Relaxed surfaces of ScHf2C3 (P-3m1)

Miller indices refer to the conventional cell with roughly a = 3.3 Å, c = 8.1 Å. A slab's termination, or an adsorbate's site, needn't be the most stable one. Unless it was free, the lattice is the bulk crystal's, which may come from another functional.

A (10-12) slab (15 C, 10 Hf and 5 Sc atoms), relaxed in r2SCAN:
30
Lattice="3.289 0 0 0 9.8708 0 0 0 24.3733" pbc="T T F"
C 1.644 1.637 7.537
C 1.644 4.854 7.513
Hf 0 3.31 7.597
Sc 0 6.576 7.555
C 1.644 8.321 7.558
Hf 0 9.866 7.597
C 0 0 9.83
C 0 3.246 9.802
Hf 1.644 1.67 9.895
Sc 1.644 4.943 9.866
C 0 6.636 9.874
Hf 1.644 8.205 9.854
C 1.644 1.598 12.148
Hf 0 0.022 12.2
Sc 0 3.295 12.187
C 1.644 4.993 12.225
Hf 0 6.569 12.173
C 1.644 8.231 12.187
Sc 1.644 1.648 14.508
Hf 1.644 4.921 14.479
C 0 6.591 14.543
Hf 1.644 8.257 14.519
C 0 9.826 14.499
C 0 3.345 14.571
Sc 0 0.015 16.819
Hf 0 3.281 16.776
C 1.644 4.954 16.836
Hf 0 6.596 16.776
C 1.644 8.141 16.816
C 1.644 1.737 16.86

A (10-13) slab (36 C, 24 Hf and 12 Sc atoms), relaxed in r2SCAN:
72
Lattice="6.5779 0 0 1.6445 11.7472 0 0 0 26.7273" pbc="T T F"
Sc 6.586 0.375 7.531
C 1.522 1.859 7.889
C 5.061 1.853 7.897
Hf 3.289 3.193 8.207
Hf 6.579 3.347 8.241
C 1.661 4.889 8.5
C 4.921 4.894 8.495
Hf 3.292 6.46 8.877
Hf 6.577 6.484 8.899
C 1.651 7.993 9.103
C 4.933 7.983 9.095
Sc 3.305 9.632 9.503
Sc 6.566 9.635 9.511
C 1.649 11.304 9.601
C 4.937 11.253 9.869
Hf 4.913 1.131 10.046
Hf 1.666 1.13 10.059
C 3.29 2.74 10.367
C 6.579 2.783 10.427
Hf 1.647 4.406 10.807
Hf 4.932 4.402 10.811
C 3.29 5.957 11.03
C 6.579 5.965 11.038
Sc 1.647 7.603 11.439
Sc 4.932 7.604 11.438
C 3.281 9.268 11.775
C 6.589 9.273 11.779
Hf 1.648 10.801 12.052
Hf 4.931 10.811 12.06
C 1.636 0.69 12.372
C 4.94 0.687 12.367
Hf 3.287 2.319 12.713
Hf 6.58 2.307 12.691
C 1.65 3.871 12.99
C 4.927 3.871 12.985
Sc 3.29 5.531 13.365
Sc 6.577 5.532 13.362
C 1.639 7.192 13.737
C 4.94 7.192 13.742
Hf 6.58 8.745 14.014
Hf 3.287 8.756 14.036
C 1.653 10.373 14.355
C 4.927 10.376 14.36
Hf 1.641 0.262 14.675
Hf 4.936 0.252 14.667
C 3.278 1.79 14.948
C 6.586 1.795 14.952
Sc 1.641 3.46 15.288
Sc 4.935 3.459 15.289
C 3.288 5.098 15.689
C 6.577 5.106 15.697
Hf 1.642 6.657 15.92
Hf 4.935 6.661 15.916
C 3.288 8.28 16.3
C 6.577 8.323 16.36
Hf 1.623 9.934 16.668
Hf 4.954 9.932 16.681
C 6.575 11.557 16.859
C 3.285 11.507 17.126
Sc 3.301 1.429 17.216
Sc 6.562 1.431 17.224
C 1.638 3.07 17.624
C 4.934 3.08 17.632
Hf 3.29 4.579 17.829
Hf 6.575 4.603 17.85
C 1.628 6.174 18.227
C 4.946 6.169 18.233
Hf 3.288 7.716 18.486
Hf 6.578 7.87 18.521
C 1.767 9.204 18.838
C 4.806 9.21 18.831
Sc 3.281 10.689 19.196
